Relaxed structures from a DFT study of an adlayer of IrCp on Ir(211)

They can include metastable forms and reference structures, such as a clean host or a free molecule. Learned potentials proposed many of the starting structures, and made any amorphous part.

A slab (C45H45Ir129), relaxed in rev-vdW-DF2 with the first 60 atoms held:
219
Lattice="13.643 0 0 -2.7286 13.3674 0 0 0 27.5" pbc="T T F"
Ir 6.822 0 6
Ir -0.273 1.337 6
Ir 6.276 2.674 6
Ir -0.819 4.01 6
Ir 5.73 5.347 6
Ir -1.364 6.684 6
Ir 5.184 8.02 6
Ir -1.91 9.357 6
Ir 4.639 10.694 6
Ir -2.456 12.031 6
Ir 2.183 0.446 6.788
Ir 8.732 1.782 6.788
Ir 1.637 3.119 6.788
Ir 8.186 4.456 6.788
Ir 1.091 5.792 6.788
Ir 7.64 7.129 6.788
Ir 0.546 8.466 6.788
Ir 7.094 9.803 6.788
Ir 0 11.139 6.788
Ir 6.549 12.476 6.788
Ir 11.187 0.891 7.575
Ir 4.093 2.228 7.575
Ir 10.642 3.565 7.575
Ir 3.547 4.901 7.575
Ir 10.096 6.238 7.575
Ir 3.002 7.575 7.575
Ir 9.55 8.912 7.575
Ir 2.456 10.248 7.575
Ir 9.004 11.585 7.575
Ir 1.91 12.922 7.575
Ir 0 0 8.363
Ir 6.549 1.337 8.363
Ir -0.546 2.674 8.363
Ir 6.003 4.01 8.363
Ir -1.091 5.347 8.363
Ir 5.457 6.684 8.363
Ir -1.637 8.02 8.363
Ir 4.912 9.357 8.363
Ir -2.183 10.694 8.363
Ir 4.366 12.031 8.363
Ir 9.004 0.446 9.151
Ir 1.91 1.782 9.151
Ir 8.459 3.119 9.151
Ir 1.364 4.456 9.151
Ir 7.913 5.792 9.151
Ir 0.819 7.129 9.151
Ir 7.367 8.466 9.151
Ir 0.273 9.803 9.151
Ir 6.822 11.139 9.151
Ir -0.273 12.476 9.151
Ir 4.366 0.891 9.938
Ir 10.914 2.228 9.938
Ir 3.82 3.565 9.938
Ir 10.369 4.901 9.938
Ir 3.274 6.238 9.938
Ir 9.823 7.575 9.938
Ir 2.729 8.912 9.938
Ir 9.277 10.248 9.938
Ir 2.183 11.585 9.938
Ir 8.732 12.922 9.938
Ir 13.355 1.326 10.696
Ir 6.259 2.672 10.716
Ir 12.801 4.016 10.704
Ir 5.718 5.328 10.686
Ir 12.26 6.675 10.703
Ir 5.159 8.017 10.706
Ir 11.713 9.348 10.72
Ir 4.628 10.681 10.7
Ir 11.163 12.032 10.713
Ir 4.071 13.36 10.71
Ir 2.152 0.445 11.472
Ir 8.713 1.777 11.477
Ir 1.594 3.117 11.485
Ir 8.154 4.445 11.478
Ir 1.064 5.794 11.469
Ir 7.602 7.119 11.49
Ir 0.516 8.465 11.474
Ir 7.069 9.803 11.509
Ir -0.036 11.133 11.477
Ir 6.524 12.464 11.484
Ir 10.629 3.548 12.244
Ir 11.183 0.889 12.283
Ir 4.075 2.245 12.28
Ir 3.521 4.892 12.263
Ir 10.073 6.255 12.26
Ir 2.994 7.583 12.262
Ir 9.51 8.923 12.28
Ir 2.441 10.247 12.292
Ir 9.019 11.591 12.27
Ir 1.906 12.922 12.261
Ir 6.565 1.359 13.087
Ir 13.093 2.677 13.117
Ir 5.999 3.988 13.095
Ir -1.05 5.392 13.114
Ir 5.439 6.69 13.064
Ir 11.992 8.008 13.149
Ir 4.925 9.362 13.094
Ir -2.184 10.709 13.145
Ir 4.376 11.993 13.095
Ir 10.913 13.366 13.163
Ir 8.994 0.418 13.794
Ir 1.915 1.77 13.814
Ir 8.438 3.133 13.83
Ir 0.86 7.152 13.803
Ir 0.258 9.803 13.799
Ir -0.276 12.485 13.781
Ir 1.354 4.474 13.852
Ir 7.879 5.755 13.882
Ir 7.341 8.453 13.928
Ir 6.797 11.136 13.859
Ir 10.354 4.924 14.486
Ir 3.254 6.261 14.542
Ir 9.764 7.559 14.543
Ir 4.289 0.854 14.642
Ir 10.849 2.228 14.608
Ir 3.81 3.523 14.553
Ir 2.661 8.908 14.623
Ir 9.255 10.203 14.609
Ir 2.171 11.651 14.567
Ir 8.713 12.938 14.612
Ir 12.666 4.137 15.335
Ir 4.069 13.332 15.294
Ir 5.568 5.317 15.385
Ir 5.16 7.971 15.379
Ir 11.653 9.349 15.428
Ir 13.298 1.44 15.463
C 8.13 2.869 15.935
H 7.772 3.858 16.248
Ir 7.544 6.922 16.212
H 4.747 10.618 16.203
Ir 7.856 11.338 16.301
H 0.004 11.374 16.269
C 7.237 1.767 16.394
C 9.508 2.471 16.372
H 4.221 3.191 16.404
H 11.806 6.229 16.404
H 2.364 2.215 16.595
H 0.776 6.583 16.593
C 4.337 9.671 16.562
H 6.227 2.006 16.702
C 2.884 9.437 16.703
C -0.694 10.646 16.677
H -1.147 13.069 16.664
H 10.19 3.201 16.825
H 0.579 8.807 16.817
H 2.253 10.326 16.814
H 10.973 11.722 16.791
C 1.372 1.89 16.888
C 4.545 4.206 16.941
Ir 1.965 13.024 16.868
C 0.945 0.525 16.952
C 8.059 0.754 17.03
C 9.41 1.187 16.96
H 2.497 5.182 17.025
C 12.457 5.533 16.966
C -0.369 9.286 17.011
C -2.065 10.857 17.01
H 9.537 4.984 17.077
H 10.294 7.528 17.09
C 0.125 6.094 17.319
H 10.268 0.667 17.362
C 0.314 2.731 17.356
C 5.023 8.749 17.414
C 13.246 0.509 17.465
C 8.965 5.801 17.499
C 9.354 7.174 17.478
H 0.426 3.782 17.599
C 3.335 4.777 17.587
C -1.511 8.685 17.601
C 11.076 9.647 17.57
H 9.883 13.015 17.648
C 12.848 1.869 17.66
C 2.772 8.375 17.715
H 5.018 13.361 17.747
H 6.012 8.963 17.792
H 10.072 9.531 17.946
H 11.888 2.201 18.045
H 6.286 3.192 18.02
H -1.559 7.687 18.02
C 5.346 3.721 18.094
C 7.694 5.717 18.125
H 1.839 7.946 18.069
C 4.012 7.981 18.127
C 8.293 7.951 18.054
C 11.928 5.02 18.246
H 8.262 9.027 18.186
H 7.123 4.824 18.324
H 10.968 4.534 18.397
C 7.754 11.649 18.438
H 7.643 12.743 18.385
C 7.277 7.036 18.464
H 5.56 11.103 18.637
H -0.522 12.628 18.635
C 3.952 0.675 18.721
H 3.493 1.66 18.723
C 0.341 5.929 18.664
H 1.331 10.679 18.71
C 1.531 11.747 18.723
C 0.551 12.782 18.67
C 5.358 0.409 18.83
H 4.212 7.175 18.831
C 2.816 12.351 18.836
H 6.138 1.156 18.933
C 3.441 4.657 18.944
H 3.759 11.821 18.93
H 6.354 7.283 18.975
C 6.568 10.996 19.027
C -0.799 5.253 19.238
H 1.212 6.258 19.224
C 4.698 4.019 19.258
C 8.861 11.246 19.333
H 9.889 11.593 19.255
H 2.706 4.965 19.683
C 6.949 10.252 20.111
H 5.059 3.795 20.263
H -0.903 4.972 20.287
C 8.374 10.412 20.303
H 6.293 9.645 20.736
H 8.957 9.945 21.098

A slab (C45H45Ir129), relaxed in rev-vdW-DF2 with the first 60 atoms held:
219
Lattice="13.643 0 0 -2.7286 13.3674 0 0 0 27.5" pbc="T T F"
Ir 6.822 0 6
Ir -0.273 1.337 6
Ir 6.276 2.674 6
Ir -0.819 4.01 6
Ir 5.73 5.347 6
Ir -1.364 6.684 6
Ir 5.184 8.02 6
Ir -1.91 9.357 6
Ir 4.639 10.694 6
Ir -2.456 12.031 6
Ir 2.183 0.446 6.788
Ir 8.732 1.782 6.788
Ir 1.637 3.119 6.788
Ir 8.186 4.456 6.788
Ir 1.091 5.792 6.788
Ir 7.64 7.129 6.788
Ir 0.546 8.466 6.788
Ir 7.094 9.803 6.788
Ir 0 11.139 6.788
Ir 6.549 12.476 6.788
Ir 11.187 0.891 7.575
Ir 4.093 2.228 7.575
Ir 10.642 3.565 7.575
Ir 3.547 4.901 7.575
Ir 10.096 6.238 7.575
Ir 3.002 7.575 7.575
Ir 9.55 8.912 7.575
Ir 2.456 10.248 7.575
Ir 9.004 11.585 7.575
Ir 1.91 12.922 7.575
Ir 0 0 8.363
Ir 6.549 1.337 8.363
Ir -0.546 2.674 8.363
Ir 6.003 4.01 8.363
Ir -1.091 5.347 8.363
Ir 5.457 6.684 8.363
Ir -1.637 8.02 8.363
Ir 4.912 9.357 8.363
Ir -2.183 10.694 8.363
Ir 4.366 12.031 8.363
Ir 9.004 0.446 9.151
Ir 1.91 1.782 9.151
Ir 8.459 3.119 9.151
Ir 1.364 4.456 9.151
Ir 7.913 5.792 9.151
Ir 0.819 7.129 9.151
Ir 7.367 8.466 9.151
Ir 0.273 9.803 9.151
Ir 6.822 11.139 9.151
Ir -0.273 12.476 9.151
Ir 4.366 0.891 9.938
Ir 10.914 2.228 9.938
Ir 3.82 3.565 9.938
Ir 10.369 4.901 9.938
Ir 3.274 6.238 9.938
Ir 9.823 7.575 9.938
Ir 2.729 8.912 9.938
Ir 9.277 10.248 9.938
Ir 2.183 11.585 9.938
Ir 8.732 12.922 9.938
Ir 13.355 1.326 10.696
Ir 6.259 2.672 10.716
Ir 12.801 4.016 10.704
Ir 5.718 5.328 10.686
Ir 12.26 6.676 10.703
Ir 5.159 8.018 10.706
Ir 11.713 9.348 10.719
Ir 4.628 10.681 10.7
Ir 11.163 12.033 10.713
Ir 4.071 13.36 10.711
Ir 2.151 0.445 11.472
Ir 8.713 1.777 11.477
Ir 1.593 3.118 11.485
Ir 8.154 4.446 11.477
Ir 1.064 5.794 11.47
Ir 7.601 7.12 11.489
Ir 0.516 8.465 11.474
Ir 7.068 9.803 11.509
Ir -0.036 11.133 11.476
Ir 6.524 12.464 11.485
Ir 10.628 3.549 12.244
Ir 11.182 0.89 12.283
Ir 4.074 2.245 12.281
Ir 3.52 4.892 12.263
Ir 10.073 6.255 12.259
Ir 2.994 7.584 12.262
Ir 9.509 8.923 12.279
Ir 2.441 10.248 12.292
Ir 9.018 11.591 12.269
Ir 1.905 12.923 12.261
Ir 6.564 1.359 13.086
Ir 13.092 2.677 13.12
Ir 5.998 3.988 13.094
Ir -1.05 5.392 13.115
Ir 5.439 6.692 13.065
Ir 11.992 8.008 13.148
Ir 4.925 9.363 13.095
Ir -2.185 10.709 13.141
Ir 4.375 11.994 13.098
Ir 13.641 -0.001 13.164
Ir 8.993 0.418 13.796
Ir 1.913 1.77 13.815
Ir 8.438 3.135 13.827
Ir 0.859 7.153 13.804
Ir 0.257 9.803 13.799
Ir -0.278 12.485 13.781
Ir 1.353 4.474 13.852
Ir 7.879 5.756 13.88
Ir 7.34 8.454 13.928
Ir 6.797 11.136 13.86
Ir 10.354 4.925 14.486
Ir 3.253 6.263 14.542
Ir 9.763 7.56 14.543
Ir 4.285 0.854 14.643
Ir 10.847 2.228 14.609
Ir 3.81 3.523 14.554
Ir 2.659 8.909 14.622
Ir 9.253 10.203 14.606
Ir 2.17 11.651 14.567
Ir 8.714 12.941 14.613
Ir 12.666 4.138 15.34
Ir 4.063 13.336 15.296
Ir 5.565 5.318 15.384
Ir 5.16 7.973 15.381
Ir 11.652 9.354 15.425
Ir 13.295 1.437 15.464
C 8.124 2.874 15.929
H 7.774 3.867 16.24
Ir 7.543 6.92 16.21
H 4.755 10.618 16.203
Ir 7.876 11.345 16.305
H -0.003 11.387 16.264
C 7.219 1.782 16.387
C 9.497 2.465 16.37
H 4.202 3.196 16.404
H 11.777 6.231 16.406
H 2.352 2.252 16.588
H 0.744 6.609 16.585
C 4.342 9.672 16.564
H 6.207 2.029 16.683
C 2.886 9.443 16.699
C -0.705 10.664 16.673
H -1.13 13.096 16.681
H 10.185 3.189 16.824
H 0.568 8.829 16.843
H 2.259 10.335 16.809
H 10.961 11.741 16.751
C 1.364 1.918 16.885
C 4.526 4.215 16.936
Ir 1.963 13.024 16.871
C 0.954 0.548 16.962
C 8.028 0.766 17.032
C 9.384 1.184 16.962
H 2.482 5.201 17.009
C 12.436 5.541 16.967
C -0.383 9.308 17.022
C -2.079 10.879 16.989
H 9.564 5.002 17.055
H 10.28 7.555 17.104
C 0.1 6.114 17.314
H 10.234 0.654 17.367
C 0.3 2.751 17.352
C 5.022 8.751 17.421
C 13.258 0.52 17.481
C 8.978 5.803 17.488
C 9.346 7.182 17.487
H 0.407 3.801 17.604
C 3.316 4.793 17.576
C -1.531 8.711 17.605
C 11.055 9.672 17.554
C 12.844 1.877 17.664
C 2.768 8.382 17.711
H 9.912 13.019 17.68
H 7.708 0.021 17.76
H 6.01 8.963 17.804
H 10.044 9.556 17.913
H 11.881 2.2 18.049
H 6.254 3.189 18.025
H 12.062 7.715 18.032
C 5.32 3.729 18.094
C 7.704 5.691 18.105
C 8.271 7.935 18.068
H 1.833 7.956 18.062
C 4.006 7.987 18.131
C 11.917 5.024 18.249
H 8.228 9.008 18.22
H 7.148 4.785 18.288
H 10.963 4.527 18.405
C 7.814 11.687 18.439
H 7.802 12.786 18.396
C 7.264 7 18.457
H 5.583 11.277 18.497
H -0.528 12.609 18.633
C 3.935 0.67 18.721
H 3.47 1.652 18.72
C 0.323 5.952 18.659
H 1.338 10.675 18.714
C 1.53 11.744 18.727
C 0.543 12.772 18.669
C 5.342 0.414 18.837
H 4.2 7.184 18.839
C 2.81 12.357 18.845
H 6.117 1.166 18.943
C 3.417 4.678 18.933
C 6.556 11.107 18.948
H 3.755 11.832 18.948
H 6.332 7.224 18.962
C -0.808 5.266 19.238
H 1.194 6.29 19.215
C 4.669 4.035 19.255
C 8.842 11.195 19.381
H 9.891 11.484 19.363
H 2.68 4.992 19.669
C 6.83 10.314 20.032
H 5.024 3.811 20.262
H -0.905 4.985 20.287
C 8.248 10.381 20.308
H 6.103 9.73 20.598
H 8.753 9.866 21.125

A slab (C45H45Ir129), relaxed in rev-vdW-DF2 with the first 60 atoms held:
219
Lattice="13.643 0 0 -2.7286 13.3674 0 0 0 27.5" pbc="T T F"
Ir 6.822 0 6
Ir -0.273 1.337 6
Ir 6.276 2.674 6
Ir -0.819 4.01 6
Ir 5.73 5.347 6
Ir -1.364 6.684 6
Ir 5.184 8.02 6
Ir -1.91 9.357 6
Ir 4.639 10.694 6
Ir -2.456 12.031 6
Ir 2.183 0.446 6.788
Ir 8.732 1.782 6.788
Ir 1.637 3.119 6.788
Ir 8.186 4.456 6.788
Ir 1.091 5.792 6.788
Ir 7.64 7.129 6.788
Ir 0.546 8.466 6.788
Ir 7.094 9.803 6.788
Ir 0 11.139 6.788
Ir 6.549 12.476 6.788
Ir 11.187 0.891 7.575
Ir 4.093 2.228 7.575
Ir 10.642 3.565 7.575
Ir 3.547 4.901 7.575
Ir 10.096 6.238 7.575
Ir 3.002 7.575 7.575
Ir 9.55 8.912 7.575
Ir 2.456 10.248 7.575
Ir 9.004 11.585 7.575
Ir 1.91 12.922 7.575
Ir 0 0 8.363
Ir 6.549 1.337 8.363
Ir -0.546 2.674 8.363
Ir 6.003 4.01 8.363
Ir -1.091 5.347 8.363
Ir 5.457 6.684 8.363
Ir -1.637 8.02 8.363
Ir 4.912 9.357 8.363
Ir -2.183 10.694 8.363
Ir 4.366 12.031 8.363
Ir 9.004 0.446 9.151
Ir 1.91 1.782 9.151
Ir 8.459 3.119 9.151
Ir 1.364 4.456 9.151
Ir 7.913 5.792 9.151
Ir 0.819 7.129 9.151
Ir 7.367 8.466 9.151
Ir 0.273 9.803 9.151
Ir 6.822 11.139 9.151
Ir -0.273 12.476 9.151
Ir 4.366 0.891 9.938
Ir 10.914 2.228 9.938
Ir 3.82 3.565 9.938
Ir 10.369 4.901 9.938
Ir 3.274 6.238 9.938
Ir 9.823 7.575 9.938
Ir 2.729 8.912 9.938
Ir 9.277 10.248 9.938
Ir 2.183 11.585 9.938
Ir 8.732 12.922 9.938
Ir 13.346 1.341 10.711
Ir 6.253 2.668 10.711
Ir 12.805 4.008 10.698
Ir 5.712 5.347 10.716
Ir 12.253 6.686 10.715
Ir 5.176 8.005 10.684
Ir 11.707 9.345 10.708
Ir 4.615 10.685 10.719
Ir 11.169 12.028 10.716
Ir 4.079 13.358 10.698
Ir 2.15 0.441 11.476
Ir 8.702 1.774 11.484
Ir 1.607 3.12 11.471
Ir 8.164 4.455 11.477
Ir 1.045 5.79 11.482
Ir 7.617 7.137 11.506
Ir 0.516 8.464 11.467
Ir 7.065 9.79 11.498
Ir -0.027 11.137 11.471
Ir 6.515 12.467 11.51
Ir 2.451 10.263 12.25
Ir 11.199 0.885 12.263
Ir 4.093 2.23 12.263
Ir 10.625 3.563 12.277
Ir 3.535 4.921 12.281
Ir 10.075 6.23 12.267
Ir 2.977 7.575 12.254
Ir 9.557 8.922 12.277
Ir 8.963 11.599 12.263
Ir 1.903 12.918 12.287
Ir 6.553 1.304 13.113
Ir 13.093 2.675 13.125
Ir 6.013 4.039 13.089
Ir 12.523 5.327 13.129
Ir 5.445 6.691 13.072
Ir -1.616 8.052 13.135
Ir 4.92 9.337 13.096
Ir -2.18 10.686 13.115
Ir 4.371 12.023 13.103
Ir 0.008 0.021 13.154
Ir 8.965 0.429 13.839
Ir 1.915 1.79 13.775
Ir 8.431 3.096 13.801
Ir 1.393 4.47 13.811
Ir 7.873 5.801 13.815
Ir 0.304 9.816 13.797
Ir -0.265 12.485 13.8
Ir 0.772 7.126 13.858
Ir 7.364 8.463 13.893
Ir 6.763 11.114 13.881
Ir 3.25 6.253 14.528
Ir 2.634 8.877 14.505
Ir 4.345 0.967 14.588
Ir 10.843 2.208 14.57
Ir 3.761 3.552 14.621
Ir 10.294 4.867 14.62
Ir 9.818 7.615 14.582
Ir 9.254 10.27 14.573
Ir 2.149 11.582 14.615
Ir 8.752 12.848 14.618
Ir 6.216 2.684 15.319
Ir 12.151 6.696 15.357
Ir 4.54 10.454 15.415
Ir 11.172 11.971 15.403
Ir 12.742 4.024 15.487
C 7.481 5.548 15.895
H 1.038 1.865 15.965
H 7.158 6.569 16.121
H 4.673 13.091 16.063
Ir 10.018 0.561 16.263
C 8.852 5.161 16.342
C 6.572 4.501 16.426
H -0.063 10.534 16.387
C 0.458 2.62 16.499
Ir 3.741 7.969 16.503
Ir 8.536 8.807 16.454
C 4.106 12.255 16.489
H 1.882 4.326 16.556
C 2.619 12.295 16.589
H -0.04 13.244 16.619
H 2.193 13.315 16.64
H 9.506 5.949 16.73
C 0.91 3.938 16.823
H 5.593 4.808 16.779
C -0.878 11.148 16.767
Ir 4.105 2.325 16.886
C -0.864 12.581 16.872
H 12.169 1.559 16.952
C 12.787 2.452 17.035
C 8.754 3.898 16.966
H 11.001 7.87 17.037
C 7.393 3.484 17.064
H 3.53 5.095 17.087
H 1.316 6.726 17.118
H 11.156 9.66 17.18
C -2.155 10.687 17.185
H 9.6 3.359 17.373
C 11.834 7.252 17.445
H 5.831 9.162 17.369
C -2.128 12.991 17.387
C 4.594 11.355 17.486
C 10.699 11.833 17.543
H 0.298 0.628 17.628
C -0.125 4.588 17.557
C 3.426 6.054 17.588
C 2.266 6.902 17.611
H -0.1 8.73 17.553
C 12.42 3.676 17.677
H 7.088 2.764 17.823
C 6.822 9.059 17.808
C 2.305 11.47 17.769
H 7.583 11.181 17.883
H 5.61 11.364 17.862
H 9.672 11.857 17.883
H -0.076 5.578 17.992
H 7.043 6.826 18.087
C -0.701 7.987 18.071
C 7.741 10.122 18.073
H 11.498 3.867 18.211
C 7.449 7.822 18.182
H 1.302 11.286 18.154
C 3.455 10.985 18.314
C 10.009 0.916 18.385
H 9.993 2.016 18.362
H 10.503 5.687 18.428
C 4.448 6.68 18.359
C 2.617 8.083 18.361
C 11.349 6.365 18.518
H 1.639 1.729 18.646
H 5.421 6.255 18.562
C 8.758 8.11 18.625
H 1.954 8.916 18.562
C 8.943 9.526 18.56
H 7.796 0.485 18.653
C 3.756 0.984 18.715
C 2.701 1.942 18.688
H 0.919 13.275 18.671
C 4.993 1.677 18.844
C 3.281 3.237 18.798
C 3.968 7.93 18.821
H 5.97 1.21 18.921
C 4.702 3.086 18.882
H 2.73 4.169 18.868
H 9.836 10.035 18.9
C 8.815 0.288 18.974
H 12.172 0.652 19.048
H 5.426 3.885 19.01
H 9.498 7.407 18.989
C 11.134 0.348 19.152
H 3.524 10.424 19.242
C -0.545 7.565 19.368
H 4.54 8.637 19.413
C 12.091 6.564 19.651
C 6.478 12.763 19.94
H 0.204 7.914 20.078
C 7.917 12.81 20.057
H 5.82 12.119 20.523
H 11.958 6.057 20.607
H 8.509 12.219 20.757
